Relaxed structures: Fm-3m LaN(100) on F-43m AlP(100)

2 cells of LaN(100) on 2 of AlP(100), with [010] along [001]; the film is strained by +3.3% and +3.3% in the plane and −1.7% along its normal. The learned potential PET-MAD placed the film on the substrate, for up to three pairs of terminations. DFT then relaxed up to 6 Å on each side of the interface, with the rest of the substrate held and the rest of the film rigid, and the same atoms of each slab alone.

The interface (14 Al, 18 La, 18 N and 14 P atoms), relaxed in r2SCAN+rVV10:
64
Lattice="3.8633 3.8633 0 -3.8633 3.8633 0 0 0 53.76" pbc="T T F"
P -1.929 3.616 7.048
P 1.932 4.116 7.048
Al -1.928 5.798 7.076
Al -3.862 3.863 8.456
Al 0 3.86 8.458
P 0.017 1.929 9.849
P -0.017 5.794 9.846
Al -1.929 5.796 11.223
Al 1.932 5.794 11.199
P -1.932 3.863 12.575
P 1.932 3.863 12.575
Al 0 0 13.941
Al 0 3.863 13.941
P 0 1.932 15.307
P 0 5.795 15.307
Al -1.932 1.932 16.673
Al 1.932 1.932 16.673
P -1.932 3.863 18.039
P 1.932 3.863 18.039
Al 0 3.869 19.403
Al 0 7.72 19.411
P 0 1.937 20.763
P 0 5.788 20.786
Al -1.917 1.936 22.142
Al 1.917 1.936 22.142
P -2.12 3.863 23.544
P 2.12 3.864 23.544
Al 0 4.011 24.358
La -1.872 2.053 26.219
La 1.873 2.053 26.22
N 0 4.168 26.192
N 0 0.798 26.577
La 0.001 0.142 28.814
La 0.002 4.124 28.789
N -1.747 5.92 28.766
N 1.745 5.918 28.766
N 0.001 0.219 31.375
La -1.931 2.151 31.375
La 1.933 2.151 31.375
N 0.001 4.082 31.375
La 0.001 0.219 33.975
N -1.931 2.151 33.975
N 1.933 2.151 33.975
La 0.001 4.082 33.975
N 0.001 0.219 36.576
La -1.931 2.151 36.576
La 1.933 2.151 36.576
N 0.001 4.082 36.576
La 0.001 0.219 39.176
N -1.931 2.151 39.176
N 1.933 2.151 39.176
La 0.001 4.082 39.176
N 0.001 0.219 41.777
La -1.931 2.151 41.777
La 1.933 2.151 41.777
N 0.001 4.082 41.777
La 0.004 0.256 44.313
La 0.004 4.119 44.313
N -1.94 2.147 44.366
N 1.923 2.147 44.366
N -0.002 3.764 46.703
N -0.002 7.627 46.703
La -1.934 2.247 46.792
La 1.93 2.247 46.792

The strained slab of Fm-3m LaN(100) alone (18 La and 18 N atoms), relaxed in r2SCAN+rVV10:
36
Lattice="3.8633 3.8633 0 -3.8633 3.8633 0 0 0 33.6" pbc="T T F"
La 1.923 2.022 6.504
La -1.812 2.151 6.504
N -0.027 0.53 6.638
N -0.321 4.1 6.638
N -1.952 2.143 8.942
N 1.929 2.164 8.942
La 0.029 0.164 9.002
La 0.046 4.043 9.002
N 0.002 0.208 11.602
La -1.929 2.14 11.602
La 1.934 2.14 11.602
N 0.002 4.071 11.602
La 0.002 0.208 14.203
N -1.929 2.14 14.203
N 1.934 2.14 14.203
La 0.002 4.071 14.203
N 0.002 0.208 16.803
La -1.929 2.14 16.803
La 1.934 2.14 16.803
N 0.002 4.071 16.803
La 0.002 0.208 19.404
N -1.929 2.14 19.404
N 1.934 2.14 19.404
La 0.002 4.071 19.404
N 0.002 0.208 22.004
La -1.929 2.14 22.004
La 1.934 2.14 22.004
N 0.002 4.071 22.004
La 0.005 0.245 24.54
La 0.005 4.108 24.54
N -1.939 2.136 24.594
N 1.925 2.136 24.594
N -0.001 3.753 26.931
N -0.001 7.616 26.931
La -1.932 2.236 27.02
La 1.931 2.236 27.02

The interface (14 Al, 18 La, 18 N and 14 P atoms), relaxed in r2SCAN+rVV10:
64
Lattice="3.8633 3.8633 0 -3.8633 3.8633 0 0 0 56" pbc="T T F"
P -1.93 3.85 7.586
Al -3.37 3.862 9.278
Al -0.495 3.865 9.282
P 0.002 1.931 10.55
P -0.004 5.797 10.553
Al 1.932 1.963 11.933
Al 1.933 5.763 11.928
P -1.931 3.861 13.269
P 1.931 3.864 13.308
Al 0 0 14.65
Al 0 3.863 14.65
P 0 1.932 16.016
P 0 5.795 16.016
Al -1.932 1.932 17.382
Al 1.932 1.932 17.382
P -1.932 3.863 18.748
P 1.932 3.863 18.748
Al 0 0 20.113
Al 0 3.863 20.113
P 0 1.951 21.437
P 0 5.766 21.516
Al -1.872 1.927 22.854
Al 1.871 1.927 22.854
P -2.12 3.85 24.215
P 2.118 3.85 24.216
Al -0.001 4.297 25.099
Al -0.001 6.845 25.797
P -0.001 2.449 26.537
N -0.001 6.989 27.723
La -1.905 4.655 27.875
La 1.904 4.654 27.877
N 0.003 2.73 28.235
N -1.793 4.819 30.444
N 1.808 4.812 30.445
La -0.004 2.766 30.534
La -0.004 6.562 30.471
N -0.001 2.768 33.055
La -1.933 4.7 33.055
La 1.93 4.699 33.055
N -0.001 6.631 33.055
La -0.001 2.768 35.656
N -1.933 4.7 35.656
N 1.93 4.699 35.656
La -0.001 6.631 35.656
N -0.001 2.768 38.256
La -1.933 4.7 38.256
La 1.93 4.699 38.256
N -0.001 6.631 38.256
La -0.001 2.768 40.857
N -1.933 4.7 40.857
N 1.93 4.699 40.857
La -0.001 6.631 40.857
N -0.001 2.768 43.457
La -1.933 4.7 43.457
La 1.93 4.699 43.457
N -0.001 6.631 43.457
La 0.001 2.805 45.993
N -1.943 4.696 46.046
N 1.921 4.696 46.046
La 0.001 6.668 45.993
N -0.004 2.45 48.383
N -0.004 6.313 48.383
La -1.936 4.796 48.473
La 1.927 4.796 48.473
